Relaxed structures from a DFT study of an adatom of Zr on free-standing monolayer 1T-ZrS2

They can include metastable forms and reference structures, such as a clean host or a free molecule. Learned potentials proposed many of the starting structures, and made any amorphous part.

A slab (S72Zr37, charge +1, net moment 3 μB), relaxed in HSE06:
109
Lattice="22.0655 0 0 -11.0328 19.1093 0 0 0 19" pbc="T T F"
S 1.831 1.06 7.536
S 5.529 1.068 7.53
S 9.191 1.063 7.549
S 12.874 1.063 7.55
S 16.536 1.069 7.53
S 20.235 1.061 7.535
S 0 4.238 7.548
S 3.68 4.241 7.546
S 7.356 4.243 7.549
S 14.71 4.243 7.549
S 18.386 4.241 7.545
S -1.837 7.429 7.54
S 1.838 7.429 7.54
S 5.517 7.431 7.541
S 9.197 7.433 7.549
S 12.869 7.433 7.549
S 16.549 7.431 7.54
S -3.679 10.619 7.54
S 0 10.617 7.538
S 3.679 10.619 7.541
S 7.361 10.617 7.547
S 11.033 10.602 7.53
S 14.705 10.617 7.546
S -5.523 13.806 7.548
S -1.841 13.801 7.541
S 1.842 13.801 7.541
S 5.524 13.806 7.549
S 9.191 13.808 7.536
S 12.875 13.809 7.535
S -7.36 16.98 7.536
S -3.681 16.991 7.546
S 0.001 16.987 7.542
S 3.681 16.991 7.547
S 7.36 16.98 7.535
S 11.033 4.246 7.554
S 11.033 16.986 7.57
Zr 3.729 0.029 8.908
Zr 18.336 0.03 8.906
Zr 11.033 12.681 8.907
Zr 0 0.025 8.955
Zr 11.033 0.003 8.972
Zr 1.847 3.195 8.974
Zr 5.523 3.204 8.994
Zr 9.198 3.187 8.988
Zr 12.868 3.187 8.988
Zr 16.542 3.204 8.994
Zr 20.218 3.195 8.974
Zr -3.676 6.376 8.969
Zr 0 6.372 8.973
Zr 3.676 6.376 8.97
Zr 7.358 6.368 8.971
Zr 11.033 6.366 8.987
Zr 14.708 6.369 8.971
Zr 9.181 9.54 8.994
Zr 12.885 9.54 8.993
Zr -5.509 9.553 8.969
Zr -1.836 9.556 8.97
Zr 1.837 9.556 8.971
Zr 5.51 9.553 8.97
Zr -3.675 12.738 8.973
Zr 0 12.737 8.971
Zr 3.676 12.738 8.974
Zr 7.35 12.727 8.975
Zr 14.716 12.727 8.974
Zr -9.172 15.911 8.956
Zr -5.503 15.926 8.974
Zr -1.833 15.92 8.97
Zr 1.834 15.92 8.971
Zr 5.503 15.927 8.975
Zr 9.173 15.912 8.955
Zr -3.658 19.106 8.994
Zr 3.658 19.106 8.995
S 0 2.105 10.421
S 3.682 2.113 10.399
S 7.354 2.123 10.417
S 11.033 2.119 10.416
S 14.712 2.123 10.417
S 18.384 2.113 10.399
S -1.839 5.304 10.407
S 1.84 5.304 10.407
S 5.514 5.315 10.413
S 9.191 5.31 10.416
S 12.875 5.31 10.416
S 16.551 5.315 10.413
S -3.677 8.493 10.405
S 0 8.492 10.404
S 3.677 8.493 10.405
S 7.349 8.491 10.413
S 11.033 8.494 10.417
S 14.717 8.491 10.413
S -5.52 11.679 10.407
S -1.839 11.678 10.405
S 1.839 11.678 10.405
S 5.52 11.679 10.408
S 9.206 11.679 10.4
S 12.86 11.679 10.399
S -7.371 14.872 10.421
S -3.68 14.865 10.408
S 0 14.862 10.406
S 3.681 14.865 10.409
S 7.372 14.872 10.422
S -1.834 18.043 10.413
S 1.834 18.043 10.414
S -5.523 18.057 10.4
S 5.524 18.057 10.4
S 11.033 14.766 10.495
S -9.11 18.096 10.495
S 9.11 18.096 10.495
Zr 11.032 16.986 11.47

A slab (S72Zr37, charge +1, net moment 3 μB), relaxed in HSE06:
109
Lattice="22.0655 0 0 -11.0328 19.1093 0 0 0 19" pbc="T T F"
S -0.012 4.24 7.546
S 3.684 4.244 7.523
S 7.351 4.238 7.536
S 11.038 4.242 7.546
S 14.701 4.252 7.544
S 1.831 7.423 7.53
S 5.513 7.425 7.515
S 9.198 7.43 7.526
S 12.878 7.43 7.545
S -0.014 10.619 7.533
S 3.67 10.621 7.511
S 7.36 10.624 7.515
S 11.038 10.625 7.536
S 1.83 13.813 7.534
S 5.52 13.813 7.53
S 9.199 13.797 7.523
S 7.355 17.002 7.548
S 1.833 1.052 7.557
S 5.508 1.057 7.562
S 9.189 1.056 7.552
S 12.873 1.066 7.56
S 16.554 1.057 7.554
S 20.226 1.062 7.591
S 18.394 4.244 7.553
S -1.846 7.423 7.555
S 16.547 7.428 7.558
S -3.682 10.621 7.554
S 14.713 10.624 7.551
S -5.521 13.811 7.566
S -1.85 13.808 7.553
S 12.871 13.811 7.561
S -7.364 16.992 7.578
S -3.687 16.986 7.566
S -0.006 16.989 7.555
S 3.681 16.997 7.556
S 11.037 16.997 7.557
Zr 1.891 3.218 8.916
Zr 16.501 3.213 8.927
Zr 1.834 9.563 8.946
Zr 5.516 9.555 8.931
Zr 3.668 12.74 8.946
Zr 9.192 15.863 8.916
Zr 3.69 0.005 9.001
Zr 14.696 0.004 8.99
Zr -1.84 3.21 8.974
Zr 5.537 3.183 8.991
Zr 9.194 3.189 8.97
Zr 12.853 3.183 9.003
Zr 0.006 6.381 8.974
Zr 3.683 6.392 8.97
Zr 7.357 6.373 8.957
Zr 11.028 6.373 8.972
Zr 14.703 6.387 9.002
Zr 18.378 6.381 8.988
Zr -5.517 9.562 8.983
Zr -1.841 9.558 8.977
Zr 9.192 9.552 8.956
Zr 12.868 9.553 8.969
Zr -7.35 12.738 8.99
Zr -3.677 12.743 8.991
Zr -0.005 12.743 8.97
Zr 7.339 12.724 8.97
Zr 11.044 12.723 8.991
Zr -5.518 15.925 9.006
Zr -1.841 15.923 8.993
Zr 1.835 15.925 8.979
Zr 5.51 15.914 8.975
Zr 12.874 15.912 9.001
Zr -11.01 19.097 8.978
Zr -3.673 19.106 8.991
Zr -0.006 19.106 8.984
Zr 7.334 19.099 8.977
S 3.672 2.144 10.411
S 7.357 2.129 10.419
S 11.022 2.124 10.42
S 14.711 2.134 10.415
S -1.836 5.297 10.433
S 1.85 5.308 10.395
S 5.515 5.319 10.397
S 9.187 5.314 10.399
S 12.863 5.314 10.417
S 16.541 5.303 10.414
S -3.677 8.493 10.418
S 0.008 8.494 10.4
S 3.679 8.505 10.383
S 7.346 8.499 10.38
S 11.024 8.497 10.398
S 14.704 8.502 10.419
S -5.519 11.677 10.424
S -1.834 11.677 10.413
S 1.843 11.675 10.389
S 5.507 11.671 10.383
S 9.184 11.674 10.397
S 12.868 11.674 10.418
S -7.364 14.862 10.435
S -3.678 14.863 10.431
S 0.004 14.859 10.414
S 3.681 14.855 10.401
S 7.361 14.854 10.395
S 11.013 14.857 10.411
S 1.839 18.048 10.419
S -9.213 18.059 10.449
S -5.52 18.056 10.436
S -1.84 18.05 10.425
S 5.528 18.051 10.434
S 0.083 2.175 10.514
S 18.303 2.174 10.515
S 9.192 17.95 10.514
Zr 20.225 1.063 11.489

A slab (S72Zr37, net moment 2 μB), relaxed in HSE06:
109
Lattice="22.0655 0 0 -11.0328 19.1093 0 0 0 19" pbc="T T F"
S 5.52 1.043 7.532
S 1.826 1.058 7.542
S 3.666 4.239 7.538
S 7.36 4.237 7.531
S 5.509 7.435 7.53
S 9.205 7.432 7.531
S 7.356 10.63 7.538
S 11.05 10.623 7.532
S 9.19 13.814 7.543
S 12.899 13.811 7.544
S -7.35 16.957 7.545
S 11.041 16.981 7.546
S 9.202 1.05 7.558
S 12.884 1.055 7.589
S 16.544 1.064 7.587
S 20.226 1.057 7.577
S -0.011 4.238 7.577
S 11.047 4.238 7.556
S 14.722 4.238 7.588
S 18.385 4.238 7.595
S -1.842 7.432 7.583
S 1.828 7.432 7.56
S 12.885 7.43 7.557
S 16.556 7.432 7.584
S -3.675 10.622 7.593
S -0.006 10.62 7.581
S 3.671 10.625 7.561
S 14.723 10.62 7.569
S -5.509 13.797 7.582
S -1.842 13.796 7.593
S 1.836 13.804 7.584
S 5.518 13.814 7.578
S -3.674 16.973 7.57
S 0.003 16.979 7.585
S 3.683 16.992 7.596
S 7.358 16.989 7.577
Zr 7.359 6.368 8.948
Zr 11.065 12.765 8.934
Zr -7.361 19.069 8.934
Zr 11.023 0 9.006
Zr 18.35 0.022 8.966
Zr -1.836 3.187 9.018
Zr 1.854 3.173 8.992
Zr 5.506 3.169 8.966
Zr 9.188 3.185 8.974
Zr 12.867 3.187 9.013
Zr 16.547 3.202 9.045
Zr -3.677 6.377 9.016
Zr 0.006 6.366 9.004
Zr 3.685 6.365 8.974
Zr 11.029 6.375 8.974
Zr 14.705 6.379 9.005
Zr -5.52 9.566 9.019
Zr -1.84 9.557 9.019
Zr 1.841 9.553 8.998
Zr 5.524 9.551 8.975
Zr 9.203 9.571 8.966
Zr 12.872 9.568 8.984
Zr -3.688 12.745 9.038
Zr -0.003 12.738 9.02
Zr 3.684 12.736 9.005
Zr 7.374 12.732 8.993
Zr 14.689 12.761 8.989
Zr -5.546 15.932 8.99
Zr -1.851 15.92 9.019
Zr 1.833 15.919 9.017
Zr 5.515 15.92 9.019
Zr 9.2 15.921 8.974
Zr -11.027 19.105 8.974
Zr -3.688 19.102 8.986
Zr 3.661 19.103 9.045
Zr 12.821 15.953 9.058
S 0.012 2.098 10.445
S 3.693 2.13 10.401
S 7.349 2.124 10.407
S 11.02 2.128 10.431
S -1.831 5.303 10.447
S 1.852 5.302 10.421
S 5.525 5.309 10.392
S 9.188 5.312 10.4
S 12.861 5.317 10.431
S 0.01 8.488 10.439
S 3.69 8.486 10.413
S 7.359 8.485 10.392
S 11.029 8.497 10.407
S 14.701 8.496 10.437
S -5.531 11.681 10.449
S 1.848 11.671 10.44
S 5.528 11.669 10.421
S 9.197 11.661 10.402
S 12.862 11.68 10.423
S -3.688 14.873 10.449
S 3.686 14.858 10.449
S 7.383 14.865 10.446
S -5.523 18.055 10.423
S -1.846 18.054 10.438
S 14.705 2.126 10.461
S 18.391 2.112 10.452
S 16.548 5.318 10.457
S -3.677 8.491 10.452
S -1.834 11.675 10.458
S 11.003 14.734 10.53
S -7.371 14.872 10.467
S 0.002 14.862 10.453
S 1.83 18.044 10.458
S -9.096 18.139 10.53
S 5.528 18.051 10.453
S 9.141 18.078 10.538
Zr 11.082 16.959 11.47

A slab (S72Zr37, charge +2, net moment 2 μB), relaxed in rev-vdW-DF2:
109
Lattice="21.9866 0 0 -10.9933 19.041 0 0 0 19" pbc="T T F"
S 1.845 1.111 7.491
S 5.496 1.096 7.545
S 9.162 1.088 7.543
S 12.826 1.079 7.541
S 16.478 1.066 7.488
S 20.127 1.074 7.503
S 0.017 4.249 7.523
S 18.309 4.237 7.488
S 14.614 4.256 7.525
S -1.829 7.392 7.538
S 16.472 7.394 7.54
S -3.667 10.565 7.518
S 0.014 10.567 7.544
S 14.632 10.562 7.542
S -5.509 13.742 7.501
S -1.824 13.747 7.51
S 1.849 13.745 7.544
S 12.792 13.733 7.545
S -7.347 16.936 7.511
S -3.662 16.941 7.501
S 0.01 16.935 7.519
S 3.677 16.928 7.538
S 7.322 16.902 7.522
S 10.954 16.888 7.491
S 3.709 4.284 7.559
S 7.324 4.263 7.614
S 10.982 4.254 7.59
S 1.863 7.399 7.595
S 5.504 7.409 7.646
S 9.147 7.413 7.648
S 12.8 7.403 7.59
S 3.688 10.565 7.603
S 7.329 10.57 7.646
S 10.963 10.567 7.614
S 5.517 13.728 7.595
S 9.137 13.687 7.558
Zr -10.91 18.993 8.749
Zr -1.839 3.236 8.862
Zr 16.4 3.225 8.903
Zr 1.951 3.263 8.922
Zr 9.143 15.72 8.921
Zr -5.481 15.858 8.926
Zr 7.271 19.016 8.862
Zr 7.347 -0.002 8.966
Zr 10.986 -0.001 8.977
Zr 14.627 0.005 8.983
Zr 9.168 3.18 9.036
Zr 12.795 3.174 9.032
Zr -0.001 6.382 8.998
Zr 14.642 6.373 9.032
Zr 18.303 6.371 8.982
Zr -5.499 9.527 8.977
Zr -1.839 9.53 8.976
Zr 1.822 9.537 9.02
Zr 12.823 9.511 9.035
Zr -7.318 12.679 8.966
Zr -3.661 12.694 8.953
Zr -0.008 12.699 8.981
Zr 3.645 12.694 9.02
Zr -9.126 15.828 8.98
Zr -1.831 15.865 8.953
Zr 1.821 15.869 8.976
Zr 5.466 15.851 8.999
Zr -7.277 19.03 8.98
Zr 5.544 3.172 9.068
Zr 10.989 6.349 9.08
Zr 3.687 6.395 9.107
Zr 7.341 6.35 9.115
Zr 5.499 9.519 9.096
Zr 9.164 9.509 9.115
Zr 7.298 12.65 9.108
Zr 11.018 12.654 9.068
S 3.634 2.107 10.436
S 14.68 2.12 10.433
S -1.843 5.235 10.426
S 16.497 5.268 10.433
S -3.665 8.456 10.434
S -5.491 11.645 10.42
S -1.845 11.64 10.423
S -7.321 14.823 10.416
S -3.674 14.815 10.398
S -0.009 14.819 10.424
S 10.985 14.841 10.435
S -9.218 18.016 10.368
S -5.504 17.97 10.416
S -1.836 17.974 10.421
S 1.837 17.987 10.435
S 5.538 18.02 10.426
S 0.032 2.093 10.483
S 7.334 2.081 10.481
S 10.996 2.091 10.471
S 18.24 2.163 10.482
S 1.803 5.247 10.47
S 5.486 5.272 10.536
S 9.172 5.266 10.531
S 12.845 5.278 10.493
S -0.024 8.457 10.458
S 3.633 8.478 10.534
S 11.018 8.465 10.531
S 14.68 8.472 10.471
S 1.81 11.649 10.466
S 12.858 11.649 10.481
S 5.468 11.655 10.534
S 9.171 11.654 10.536
S 3.658 14.833 10.458
S 7.351 14.856 10.47
S 9.197 17.966 10.483
S 7.321 8.467 10.56
Zr 20.117 1.079 11.512

A slab (S72Zr37, charge +1, net moment 3 μB), relaxed in rev-vdW-DF2:
109
Lattice="21.9866 0 0 -10.9933 19.041 0 0 0 19" pbc="T T F"
S 1.842 1.065 7.503
S 5.521 1.072 7.529
S 16.465 1.072 7.53
S 20.144 1.065 7.503
S 0 4.219 7.531
S 3.677 4.222 7.543
S 18.31 4.222 7.543
S -1.837 7.398 7.522
S 1.837 7.398 7.522
S 5.508 7.399 7.541
S 16.479 7.399 7.54
S 10.993 10.55 7.531
S -3.673 10.578 7.522
S 0 10.578 7.515
S 3.673 10.578 7.523
S 7.343 10.573 7.545
S 14.643 10.573 7.544
S 9.159 13.738 7.505
S 12.827 13.739 7.505
S -5.507 13.758 7.532
S -1.836 13.759 7.522
S 1.836 13.759 7.523
S 5.507 13.757 7.533
S -7.318 16.93 7.504
S -3.666 16.94 7.543
S 0 16.938 7.541
S 3.667 16.94 7.544
S 7.317 16.93 7.505
S 10.993 16.925 7.513
S 9.16 1.067 7.568
S 12.827 1.067 7.568
S 7.337 4.226 7.568
S 10.993 4.232 7.584
S 14.65 4.226 7.569
S 9.17 7.401 7.569
S 12.817 7.401 7.569
Zr 0 0.043 8.885
Zr 3.733 0.039 8.925
Zr 18.255 0.039 8.926
Zr 10.993 12.617 8.927
Zr -9.123 15.845 8.886
Zr 9.123 15.845 8.886
Zr 10.994 0.005 9.009
Zr -1.84 3.189 8.985
Zr 1.841 3.187 8.984
Zr 5.505 3.194 9.027
Zr 9.165 3.175 9.037
Zr 12.822 3.176 9.037
Zr 16.482 3.193 9.027
Zr 7.333 6.345 9.01
Zr 10.993 6.343 9.037
Zr 14.654 6.345 9.01
Zr -3.665 6.353 8.98
Zr 0 6.35 8.968
Zr 3.665 6.352 8.981
Zr -5.492 9.516 8.981
Zr -1.83 9.521 8.966
Zr 1.831 9.521 8.967
Zr 5.492 9.516 8.982
Zr 9.149 9.504 9.028
Zr 12.838 9.504 9.028
Zr -7.32 12.678 8.986
Zr -3.661 12.692 8.968
Zr 0 12.692 8.967
Zr 3.661 12.692 8.969
Zr 7.318 12.678 8.988
Zr -5.479 15.866 8.985
Zr -1.827 15.866 8.981
Zr 1.827 15.866 8.982
Zr 5.479 15.867 8.986
Zr -3.643 19.038 9.026
Zr 3.644 19.038 9.027
S 0 2.075 10.427
S 3.656 2.1 10.44
S 18.33 2.1 10.441
S -1.826 5.286 10.433
S 1.826 5.286 10.433
S -3.657 8.466 10.431
S 0 8.462 10.42
S 3.657 8.466 10.431
S -5.496 11.643 10.434
S -1.832 11.636 10.42
S 1.832 11.636 10.42
S 5.496 11.643 10.435
S 9.171 11.651 10.443
S 12.816 11.651 10.442
S -7.364 14.83 10.429
S -3.67 14.806 10.434
S 0 14.802 10.431
S 3.67 14.806 10.435
S 7.364 14.831 10.43
S -5.514 17.985 10.441
S 5.514 17.985 10.441
S 7.32 2.111 10.476
S 10.993 2.106 10.482
S 14.666 2.111 10.476
S 5.483 5.299 10.462
S 9.153 5.294 10.483
S 12.834 5.294 10.482
S 16.504 5.299 10.462
S 7.313 8.469 10.463
S 10.993 8.472 10.478
S 14.674 8.469 10.462
S 10.993 14.738 10.495
S -9.098 18.019 10.494
S -1.83 17.967 10.462
S 1.83 17.967 10.462
S 9.099 18.019 10.494
Zr 10.994 16.926 11.497

A slab (S72Zr37, net moment 2 μB), relaxed in rev-vdW-DF2:
109
Lattice="21.9866 0 0 -10.9933 19.041 0 0 0 19" pbc="T T F"
S 10.994 16.925 7.48
S 1.835 1.052 7.577
S 5.505 1.062 7.579
S 9.158 1.059 7.602
S 12.829 1.06 7.603
S 16.482 1.062 7.581
S 20.152 1.052 7.578
S 0 4.219 7.6
S 3.663 4.222 7.597
S 7.33 4.227 7.6
S 10.994 4.231 7.608
S 14.658 4.227 7.603
S 18.324 4.222 7.599
S -1.83 7.401 7.599
S 1.829 7.401 7.597
S 5.496 7.406 7.594
S 9.165 7.406 7.6
S 12.823 7.406 7.602
S 16.491 7.406 7.596
S -3.667 10.584 7.6
S -0.001 10.579 7.598
S 3.667 10.584 7.598
S 7.336 10.585 7.598
S 10.994 10.569 7.58
S 14.651 10.585 7.601
S -5.507 13.758 7.604
S -1.838 13.752 7.601
S 1.837 13.752 7.6
S 5.507 13.758 7.602
S 9.167 13.752 7.579
S 12.821 13.752 7.58
S -7.331 16.929 7.579
S -3.673 16.927 7.601
S 0 16.924 7.598
S 3.673 16.929 7.601
S 7.332 16.93 7.579
Zr 3.699 0.018 9.003
Zr 10.993 0 9.044
Zr 18.288 0.02 9.004
Zr 1.827 3.154 9.048
Zr 20.161 3.155 9.049
Zr -3.663 6.342 9.046
Zr 3.663 6.341 9.045
Zr 7.329 6.347 9.04
Zr 14.658 6.347 9.043
Zr -5.501 9.525 9.048
Zr -1.834 9.519 9.048
Zr 1.834 9.52 9.047
Zr 5.5 9.524 9.045
Zr 0 12.697 9.049
Zr 10.994 12.655 9.004
Zr -1.838 15.869 9.048
Zr 1.838 15.869 9.048
Zr 9.198 15.888 8.981
Zr 12.787 15.89 8.984
Zr 10.994 18.999 8.98
Zr 5.494 3.179 9.059
Zr 9.16 3.173 9.059
Zr 12.827 3.173 9.06
Zr 16.493 3.179 9.062
Zr 0 6.339 9.054
Zr 10.993 6.348 9.058
Zr 9.155 9.52 9.059
Zr 12.832 9.52 9.06
Zr -3.672 12.698 9.058
Zr 3.671 12.698 9.056
Zr 7.342 12.708 9.05
Zr 14.644 12.709 9.053
Zr -5.517 15.871 9.053
Zr 5.516 15.871 9.051
Zr -3.661 19.036 9.06
Zr 3.661 19.036 9.062
S 0.001 2.06 10.501
S 3.664 2.112 10.501
S 7.325 2.114 10.51
S 10.993 2.111 10.508
S 14.661 2.114 10.512
S 18.323 2.111 10.503
S -1.831 5.277 10.5
S 1.832 5.278 10.499
S 5.494 5.294 10.504
S 9.156 5.292 10.506
S 12.829 5.292 10.508
S 16.493 5.293 10.506
S -3.665 8.461 10.499
S 0 8.46 10.499
S 3.666 8.461 10.496
S 7.324 8.462 10.504
S 10.993 8.466 10.509
S 14.662 8.462 10.506
S -5.507 11.642 10.504
S -1.834 11.637 10.502
S 1.834 11.637 10.5
S 5.506 11.642 10.501
S 9.164 11.637 10.502
S 12.821 11.637 10.504
S -7.377 14.837 10.505
S -3.675 14.815 10.504
S 0 14.811 10.5
S 3.675 14.815 10.502
S 7.377 14.837 10.503
S -5.501 17.986 10.504
S -1.83 17.979 10.507
S 1.83 17.979 10.508
S 5.502 17.985 10.504
S 10.992 14.699 10.596
S -9.066 18.039 10.595
S 9.069 18.037 10.595
Zr 10.995 16.924 11.52

A slab (S72Zr37, charge -1, net moment 1 μB), relaxed in rev-vdW-DF2:
109
Lattice="21.9866 0 0 -10.9933 19.041 0 0 0 19" pbc="T T F"
S 1.808 1.064 7.536
S 5.497 1.058 7.528
S -7.335 16.902 7.538
S 11.013 16.937 7.486
S 9.164 1.056 7.558
S 12.837 1.06 7.58
S 16.5 1.067 7.573
S 20.16 1.07 7.572
S -0.004 4.229 7.599
S 3.648 4.229 7.568
S 7.33 4.233 7.556
S 11.003 4.235 7.577
S 14.669 4.233 7.596
S 18.327 4.23 7.606
S -1.83 7.402 7.616
S 1.821 7.401 7.599
S 5.488 7.41 7.572
S 9.17 7.412 7.574
S 12.834 7.411 7.593
S 16.498 7.409 7.611
S -3.666 10.582 7.617
S -0.005 10.577 7.606
S 3.662 10.582 7.59
S 7.334 10.591 7.581
S 11.006 10.581 7.567
S 14.661 10.583 7.605
S -5.5 13.749 7.601
S -1.841 13.745 7.603
S 1.833 13.75 7.593
S 5.507 13.759 7.595
S 9.167 13.752 7.564
S 12.84 13.751 7.572
S -3.674 16.912 7.57
S 0 16.916 7.577
S 3.677 16.925 7.585
S 7.332 16.931 7.567
Zr 10.988 0.001 9.013
Zr 18.333 0.013 9.006
Zr 1.829 3.122 9.028
Zr 20.171 3.137 9.043
Zr 5.476 3.153 9.002
Zr 9.151 3.168 9.008
Zr 12.827 3.169 9.034
Zr 3.663 6.329 9.037
Zr 7.327 6.343 9.008
Zr 14.659 6.348 9.048
Zr 10.99 6.351 9.031
Zr 1.836 9.516 9.048
Zr 5.506 9.519 9.033
Zr 9.165 9.538 9.033
Zr 12.826 9.534 9.05
Zr 3.673 12.699 9.043
Zr 7.347 12.71 9.048
Zr 11.009 12.698 9.001
Zr 14.633 12.726 9.044
Zr -5.543 15.889 9.029
Zr -1.848 15.876 9.04
Zr 1.837 15.876 9.036
Zr 5.521 15.876 9.05
Zr 9.199 15.89 8.964
Zr 12.761 15.901 9.041
Zr -7.357 19.023 8.951
Zr -3.693 19.033 9.002
Zr 3.681 19.036 9.04
Zr 10.99 18.97 9.039
Zr 16.502 3.167 9.056
Zr -3.659 6.337 9.065
Zr 0.005 6.327 9.072
Zr -5.502 9.53 9.066
Zr -1.835 9.519 9.065
Zr -3.68 12.708 9.074
Zr -0.003 12.7 9.052
S 0.007 2.072 10.515
S 3.676 2.109 10.47
S 7.32 2.111 10.459
S 10.984 2.114 10.474
S 14.657 2.111 10.497
S 18.327 2.104 10.51
S -1.829 5.272 10.512
S 1.844 5.268 10.494
S 5.502 5.28 10.468
S 9.154 5.284 10.472
S 12.82 5.287 10.492
S 16.488 5.286 10.512
S -3.665 8.462 10.517
S 0.007 8.462 10.51
S 3.673 8.458 10.488
S 7.329 8.456 10.478
S 10.988 8.465 10.491
S 14.652 8.463 10.51
S -5.51 11.647 10.513
S -1.829 11.642 10.512
S 1.839 11.639 10.497
S 5.506 11.639 10.491
S 9.161 11.63 10.49
S 12.816 11.643 10.506
S -7.364 14.837 10.515
S -3.678 14.83 10.497
S 0.001 14.819 10.492
S 3.672 14.815 10.493
S 7.371 14.832 10.494
S -5.497 17.998 10.47
S -1.838 17.993 10.472
S 1.827 17.986 10.484
S 5.494 17.985 10.494
S 10.966 14.708 10.596
S 9.063 18.008 10.599
S -9.038 18.054 10.57
Zr 11.023 16.939 11.514

A slab (S72Zr37, charge -2), relaxed in rev-vdW-DF2:
109
Lattice="21.9866 0 0 -10.9933 19.041 0 0 0 19" pbc="T T F"
S 5.48 1.048 7.519
S 9.154 1.046 7.528
S 12.832 1.046 7.529
S 16.505 1.048 7.52
S 1.81 1.066 7.541
S 20.175 1.066 7.541
S 7.315 4.231 7.528
S 10.993 4.231 7.516
S 14.671 4.231 7.529
S 9.154 7.416 7.527
S 12.833 7.416 7.528
S 10.993 10.596 7.519
S 9.143 13.766 7.54
S 12.843 13.766 7.54
S -7.333 16.902 7.54
S 7.332 16.902 7.541
S 10.993 16.925 7.491
S -0.001 4.231 7.594
S 3.641 4.23 7.564
S 18.344 4.231 7.566
S -1.823 7.406 7.604
S 1.821 7.407 7.603
S 5.476 7.416 7.564
S 16.51 7.416 7.566
S -3.658 10.587 7.605
S -0.001 10.578 7.613
S 3.656 10.587 7.603
S 7.318 10.598 7.564
S 14.668 10.598 7.565
S -1.837 13.741 7.604
S 1.835 13.742 7.604
S -5.497 13.751 7.594
S 5.496 13.752 7.594
S -3.676 16.906 7.565
S 0 16.902 7.566
S 3.675 16.906 7.566
Zr 10.993 0 8.98
Zr 1.821 3.113 9.03
Zr 5.468 3.142 8.985
Zr 16.518 3.142 8.987
Zr 20.165 3.114 9.031
Zr 9.15 3.167 8.96
Zr 12.836 3.167 8.962
Zr 3.664 6.327 9.036
Zr 7.328 6.347 8.98
Zr 14.658 6.347 8.981
Zr 18.322 6.327 9.039
Zr 10.993 6.359 8.959
Zr 5.513 9.53 9.035
Zr 16.473 9.53 9.037
Zr 9.174 9.561 8.985
Zr 12.812 9.56 8.986
Zr 7.374 12.733 9.03
Zr 14.612 12.733 9.03
Zr 10.993 12.757 8.972
Zr -5.554 15.887 9.029
Zr -1.849 15.877 9.038
Zr 1.849 15.877 9.039
Zr 5.553 15.887 9.03
Zr 9.233 15.909 9.048
Zr 12.753 15.909 9.049
Zr -7.384 19.009 8.972
Zr -3.706 19.032 8.986
Zr 3.705 19.032 8.987
Zr 7.383 19.009 8.973
Zr 10.993 18.958 9.048
Zr 0 6.319 9.068
Zr -1.839 9.516 9.062
Zr 1.838 9.516 9.062
Zr -3.688 12.707 9.07
Zr 0 12.702 9.062
Zr 3.687 12.707 9.068
S 7.329 2.116 10.434
S 10.992 2.124 10.424
S 14.657 2.116 10.435
S 9.168 5.285 10.423
S 12.817 5.285 10.424
S 10.992 8.462 10.433
S 0 2.081 10.515
S 3.678 2.113 10.472
S 18.308 2.113 10.474
S -1.841 5.27 10.496
S 1.841 5.27 10.494
S 5.512 5.278 10.453
S 16.473 5.278 10.455
S -3.678 8.455 10.495
S 0 8.458 10.512
S 3.678 8.455 10.493
S 7.345 8.454 10.453
S 14.64 8.454 10.454
S -5.519 11.637 10.496
S -1.836 11.638 10.513
S 1.835 11.638 10.512
S 5.517 11.637 10.494
S 9.17 11.625 10.472
S 12.816 11.625 10.473
S -7.359 14.826 10.515
S -3.677 14.828 10.495
S -0.001 14.825 10.495
S 3.676 14.827 10.495
S 7.358 14.826 10.515
S -5.493 17.996 10.472
S -1.834 18.002 10.454
S 1.833 18.002 10.455
S 5.492 17.996 10.473
S 10.993 14.689 10.59
S -9.058 18.043 10.591
S 9.057 18.043 10.591
Zr 10.993 16.924 11.509
